Relaxed structures from a DFT study of Co(EtCp) adsorbed on Co(0001)

They can include metastable forms and reference structures, such as a clean host or a free molecule. Learned potentials proposed many of the starting structures, and made any amorphous part.

A slab (C7Co65H9, net moment 104.5 μB), relaxed in rev-vdW-DF2 with the first 32 atoms held:
81
Lattice="9.913 0 0 -4.9565 8.5849 0 0 0 25" pbc="T T F"
Co 0 1.431 6
Co 2.478 1.431 6
Co 4.957 1.431 6
Co 7.435 1.431 6
Co -1.239 3.577 6
Co 1.239 3.577 6
Co 3.717 3.577 6
Co 6.196 3.577 6
Co -2.478 5.723 6
Co 0 5.723 6
Co 2.478 5.723 6
Co 4.957 5.723 6
Co -3.717 7.87 6
Co -1.239 7.87 6
Co 1.239 7.87 6
Co 3.717 7.87 6
Co 1.239 0.715 8.001
Co 3.717 0.715 8.001
Co 6.196 0.715 8.001
Co 8.674 0.715 8.001
Co 0 2.862 8.001
Co 2.478 2.862 8.001
Co 4.957 2.862 8.001
Co 7.435 2.862 8.001
Co -1.239 5.008 8.001
Co 1.239 5.008 8.001
Co 3.717 5.008 8.001
Co 6.196 5.008 8.001
Co -2.478 7.154 8.001
Co 0 7.154 8.001
Co 2.478 7.154 8.001
Co 4.957 7.154 8.001
Co 0.009 1.429 10.035
Co 2.492 1.42 10.025
Co 4.955 1.423 10.03
Co 7.439 1.429 10.035
Co -1.234 3.574 10.041
Co 1.243 3.585 10.027
Co 6.202 3.583 10.027
Co 2.475 5.716 10.028
Co 4.972 5.716 10.026
Co -3.712 7.866 10.04
Co 1.245 7.866 10.04
Co 3.723 7.863 10.034
Co 3.723 3.573 10.074
Co -2.47 5.721 10.053
Co 0.005 5.72 10.055
Co -1.233 7.864 10.051
Co 1.237 0.705 11.976
Co 3.72 0.723 11.996
Co 6.206 0.708 11.978
Co 8.681 0.712 11.979
Co 2.415 2.817 11.993
Co 5.019 2.83 12.006
Co -0.006 2.856 11.978
Co 7.447 2.858 11.976
Co -1.234 5.002 11.992
Co 1.255 4.999 12.005
Co 6.192 5 12
Co 3.726 5.078 11.996
Co -2.477 7.154 11.99
Co 0.007 7.152 11.988
Co 2.48 7.159 11.975
Co 4.963 7.159 11.975
Co 3.688 3.575 13.705
H 6.264 1.075 14.574
H 3.818 0.397 14.874
H 1.795 5.015 15.27
H 1.726 2.31 15.361
C 2.62 2.928 15.394
C 2.655 4.356 15.356
C 4.026 4.761 15.395
H 4.392 5.784 15.351
C 5.855 0.726 15.539
C 3.967 2.438 15.484
C 4.831 3.581 15.475
H 5.917 3.556 15.503
C 4.358 0.996 15.631
H 1.105 8.233 15.612
H 6.411 1.234 16.342
H 3.98 0.645 16.61

A slab (C7Co65H9, net moment 104.5 μB), relaxed in rev-vdW-DF2 with the first 32 atoms held:
81
Lattice="9.913 0 0 -4.9565 8.5849 0 0 0 25" pbc="T T F"
Co 0 1.431 6
Co 2.478 1.431 6
Co 4.957 1.431 6
Co 7.435 1.431 6
Co -1.239 3.577 6
Co 1.239 3.577 6
Co 3.717 3.577 6
Co 6.196 3.577 6
Co -2.478 5.723 6
Co 0 5.723 6
Co 2.478 5.723 6
Co 4.957 5.723 6
Co -3.717 7.87 6
Co -1.239 7.87 6
Co 1.239 7.87 6
Co 3.717 7.87 6
Co 1.239 0.715 8.001
Co 3.717 0.715 8.001
Co 6.196 0.715 8.001
Co 8.674 0.715 8.001
Co 0 2.862 8.001
Co 2.478 2.862 8.001
Co 4.957 2.862 8.001
Co 7.435 2.862 8.001
Co -1.239 5.008 8.001
Co 1.239 5.008 8.001
Co 3.717 5.008 8.001
Co 6.196 5.008 8.001
Co -2.478 7.154 8.001
Co 0 7.154 8.001
Co 2.478 7.154 8.001
Co 4.957 7.154 8.001
Co 0.005 1.428 10.035
Co 2.487 1.428 10.034
Co 4.971 1.421 10.027
Co 7.433 1.419 10.024
Co -1.23 3.584 10.025
Co 1.246 3.574 10.04
Co 3.722 3.584 10.028
Co -2.463 5.715 10.029
Co 4.954 5.715 10.03
Co -3.712 7.862 10.036
Co -1.233 7.865 10.041
Co 3.724 7.864 10.041
Co 6.201 3.574 10.072
Co 0.007 5.721 10.053
Co 2.483 5.721 10.054
Co 1.245 7.864 10.054
Co 1.245 0.71 11.978
Co 3.716 0.707 11.976
Co 6.201 0.724 12.003
Co 8.684 0.703 11.974
Co 4.901 2.821 11.998
Co 7.503 2.82 11.989
Co 0.014 2.857 11.976
Co 2.477 2.856 11.974
Co -1.246 4.998 12.003
Co 1.244 5.003 11.988
Co 3.731 5 12.001
Co 6.203 5.074 12.005
Co -2.472 7.158 11.977
Co 0 7.153 11.991
Co 2.486 7.154 11.992
Co 4.959 7.158 11.98
Co 6.207 3.558 13.705
H -0.115 3.155 14.538
H 8.291 1.116 14.864
H 3.853 3.512 15.303
H 5.467 1.341 15.355
C 5.792 2.378 15.394
C 4.938 3.524 15.371
C 5.768 4.688 15.41
H 5.428 5.719 15.378
C -0.214 2.634 15.508
C 7.156 2.82 15.465
C 7.13 4.253 15.468
H -1.912 4.904 15.483
H 0.612 1.913 15.578
C 8.353 1.925 15.614
H -0.085 3.383 16.304
H 8.278 1.426 16.598

A slab (C7Co65H9, net moment 104.5 μB), relaxed in rev-vdW-DF2 with the first 32 atoms held:
81
Lattice="9.913 0 0 -4.9565 8.5849 0 0 0 25" pbc="T T F"
Co 0 1.431 6
Co 2.478 1.431 6
Co 4.957 1.431 6
Co 7.435 1.431 6
Co -1.239 3.577 6
Co 1.239 3.577 6
Co 3.717 3.577 6
Co 6.196 3.577 6
Co -2.478 5.723 6
Co 0 5.723 6
Co 2.478 5.723 6
Co 4.957 5.723 6
Co -3.717 7.87 6
Co -1.239 7.87 6
Co 1.239 7.87 6
Co 3.717 7.87 6
Co 1.239 0.715 8.001
Co 3.717 0.715 8.001
Co 6.196 0.715 8.001
Co 8.674 0.715 8.001
Co 0 2.862 8.001
Co 2.478 2.862 8.001
Co 4.957 2.862 8.001
Co 7.435 2.862 8.001
Co -1.239 5.008 8.001
Co 1.239 5.008 8.001
Co 3.717 5.008 8.001
Co 6.196 5.008 8.001
Co -2.478 7.154 8.001
Co 0 7.154 8.001
Co 2.478 7.154 8.001
Co 4.957 7.154 8.001
Co 0.009 1.429 10.036
Co 2.493 1.42 10.024
Co 4.956 1.423 10.031
Co 7.439 1.429 10.036
Co -1.234 3.574 10.041
Co 1.243 3.586 10.028
Co 6.202 3.582 10.029
Co 2.474 5.717 10.028
Co 4.973 5.716 10.024
Co -3.711 7.865 10.038
Co 1.245 7.867 10.041
Co 3.723 7.863 10.034
Co 3.724 3.574 10.072
Co -2.469 5.72 10.052
Co 0.006 5.721 10.056
Co -1.231 7.864 10.052
Co 1.239 0.706 11.973
Co 3.724 0.725 12.001
Co 6.206 0.709 11.979
Co 8.678 0.713 11.98
Co 2.419 2.819 11.992
Co 5.016 2.827 12.008
Co -0.005 2.858 11.977
Co 7.446 2.857 11.979
Co -1.232 5.001 11.992
Co 1.257 4.998 12.009
Co 6.194 5.001 11.997
Co 3.726 5.081 11.992
Co -2.475 7.152 11.986
Co 0.009 7.154 11.992
Co 2.48 7.161 11.978
Co 4.963 7.159 11.97
Co 3.685 3.597 13.704
H 1.778 0.559 14.534
H 0.606 2.79 14.946
H 6.005 3.407 15.34
C 4.223 4.78 15.349
H 4.671 5.767 15.264
C 4.927 3.535 15.389
C 2.825 4.492 15.401
H 2.021 5.225 15.367
C 1.388 0.853 15.525
H 4.181 1.422 15.498
C 3.958 2.486 15.475
C 2.649 3.071 15.488
H 0.383 0.418 15.624
C 1.333 2.37 15.664
H 2.036 0.396 16.288
H 0.947 2.632 16.668

A slab (C7Co65H9, net moment 105.4 μB), relaxed in rev-vdW-DF2 with the first 32 atoms held:
81
Lattice="9.913 0 0 -4.9565 8.5849 0 0 0 25" pbc="T T F"
Co 0 1.431 6
Co 2.478 1.431 6
Co 4.957 1.431 6
Co 7.435 1.431 6
Co -1.239 3.577 6
Co 1.239 3.577 6
Co 3.717 3.577 6
Co 6.196 3.577 6
Co -2.478 5.723 6
Co 0 5.723 6
Co 2.478 5.723 6
Co 4.957 5.723 6
Co -3.717 7.87 6
Co -1.239 7.87 6
Co 1.239 7.87 6
Co 3.717 7.87 6
Co 1.239 0.715 8.001
Co 3.717 0.715 8.001
Co 6.196 0.715 8.001
Co 8.674 0.715 8.001
Co 0 2.862 8.001
Co 2.478 2.862 8.001
Co 4.957 2.862 8.001
Co 7.435 2.862 8.001
Co -1.239 5.008 8.001
Co 1.239 5.008 8.001
Co 3.717 5.008 8.001
Co 6.196 5.008 8.001
Co -2.478 7.154 8.001
Co 0 7.154 8.001
Co 2.478 7.154 8.001
Co 4.957 7.154 8.001
Co -0.005 1.419 10.035
Co 2.48 1.43 10.029
Co 4.963 1.428 10.029
Co 7.441 1.432 10.03
Co 1.241 3.548 9.991
Co 3.722 3.573 10.031
Co 6.203 3.587 10.041
Co 2.492 5.728 10.035
Co 4.976 5.709 10.045
Co -3.708 7.852 10.05
Co -1.272 7.864 10
Co 1.26 7.868 10.021
Co 3.713 7.862 10.037
Co -1.228 3.6 10.062
Co -2.447 5.725 10.105
Co -0.009 5.71 10.053
Co 1.296 4.924 11.929
Co -0.022 7.259 11.904
Co 1.231 0.722 11.959
Co 3.716 0.746 11.959
Co 6.209 0.724 11.982
Co 8.666 0.703 11.983
Co 0.015 2.838 11.968
Co 7.45 2.833 11.951
Co 2.495 2.85 11.971
Co 4.961 2.857 11.971
Co 3.722 5.005 11.983
Co 6.206 4.999 12.028
Co 4.911 7.165 11.952
Co 2.453 7.13 12.072
Co -2.487 7.194 12.083
Co -1.192 4.993 12.193
Co 0.74 6.207 13.66
H 6.282 5.018 13.917
C -2.659 5.59 13.858
C -2.606 7.005 14.223
H -3.491 7.635 14.346
C -1.447 4.972 14.37
H -1.36 3.91 14.599
H 3.702 0.771 14.825
C -1.402 7.242 14.954
C -0.699 6.007 15.075
H 1.11 8.522 15.164
C -1.03 8.56 15.56
H 0.042 5.795 15.857
C 5.378 0.091 16.015
H 3.248 0.166 16.414
H 5.579 1.092 16.422
H 0.669 7.941 16.795

A slab (C7Co65H9, net moment 104.5 μB), relaxed in rev-vdW-DF2 with the first 32 atoms held:
81
Lattice="9.913 0 0 -4.9565 8.5849 0 0 0 25" pbc="T T F"
Co 0 1.431 6
Co 2.478 1.431 6
Co 4.957 1.431 6
Co 7.435 1.431 6
Co -1.239 3.577 6
Co 1.239 3.577 6
Co 3.717 3.577 6
Co 6.196 3.577 6
Co -2.478 5.723 6
Co 0 5.723 6
Co 2.478 5.723 6
Co 4.957 5.723 6
Co -3.717 7.87 6
Co -1.239 7.87 6
Co 1.239 7.87 6
Co 3.717 7.87 6
Co 1.239 0.715 8.001
Co 3.717 0.715 8.001
Co 6.196 0.715 8.001
Co 8.674 0.715 8.001
Co 0 2.862 8.001
Co 2.478 2.862 8.001
Co 4.957 2.862 8.001
Co 7.435 2.862 8.001
Co -1.239 5.008 8.001
Co 1.239 5.008 8.001
Co 3.717 5.008 8.001
Co 6.196 5.008 8.001
Co -2.478 7.154 8.001
Co 0 7.154 8.001
Co 2.478 7.154 8.001
Co 4.957 7.154 8.001
Co 0.005 1.427 10.041
Co 4.962 1.427 10.04
Co 7.44 1.424 10.036
Co -1.231 3.575 10.035
Co 1.253 3.568 10.027
Co 3.716 3.567 10.025
Co 6.2 3.574 10.035
Co -2.473 5.72 10.039
Co 0.005 5.73 10.03
Co 4.964 5.729 10.027
Co 1.234 7.862 10.028
Co 3.733 7.862 10.027
Co 2.484 1.425 10.053
Co 2.483 5.721 10.073
Co -3.711 7.867 10.054
Co -1.235 7.867 10.052
Co 1.239 0.715 11.99
Co 3.724 0.715 11.988
Co 6.197 0.723 11.979
Co 8.681 0.721 11.977
Co -0.001 2.854 11.976
Co 2.482 2.868 12
Co 4.967 2.853 11.976
Co 7.44 2.859 11.982
Co -1.242 5.001 11.973
Co 1.187 4.968 12.003
Co 3.782 4.967 11.992
Co 6.208 5.003 11.976
Co -2.475 7.147 11.987
Co 0.016 7.146 12.002
Co 4.949 7.145 12.004
Co 2.482 7.229 12.001
Co 2.494 5.74 13.705
H -0.741 7.257 14.609
H -0.51 4.735 14.938
H 4.529 4.456 15.232
C 3.612 5.032 15.329
H 4.344 7.16 15.326
H 2.017 3.45 15.354
C 2.287 4.503 15.393
C 3.515 6.458 15.384
C 1.359 5.594 15.499
C 2.13 6.802 15.485
H 1.731 7.812 15.524
C -0.901 6.767 15.586
C -0.125 5.458 15.679
H -1.981 6.587 15.687
H -0.599 7.476 16.372
H -0.302 4.996 16.668
